Relaxed structures from a DFT study of gaseous SbO2Br; name: bromodioxoantimony

They can include metastable forms and fragments. An ion may have rearranged or come apart. Learned potentials proposed many of the starting structures.

The neutral form of SbO2Br (1 Br, 2 O and 1 Sb atoms, singlet), relaxed in ωB97X-D3(BJ):
4
pbc="F F F"
Sb 0.143 0.156 -0.176
O -0.308 -0.172 -1.872
O 1.288 1.232 0.672
Br -1.124 -1.216 1.376

The cation of SbO2Br (1 Br, 2 O and 1 Sb atoms, charge +1, doublet), relaxed in ωB97X-D3(BJ):
4
pbc="F F F"
Sb -0.019 0.022 -0.229
O -0.265 0.083 -1.976
O 1.179 1.199 0.7
Br -0.894 -1.305 1.504

The anion of SbO2Br (1 Br, 2 O and 1 Sb atoms, charge -1, doublet), relaxed in ωB97X-D3(BJ):
4
pbc="F F F"
Sb -0.199 0.519 -0.186
O -0.246 -0.346 -1.809
O 1.424 1.104 0.453
Br -0.979 -1.277 1.543
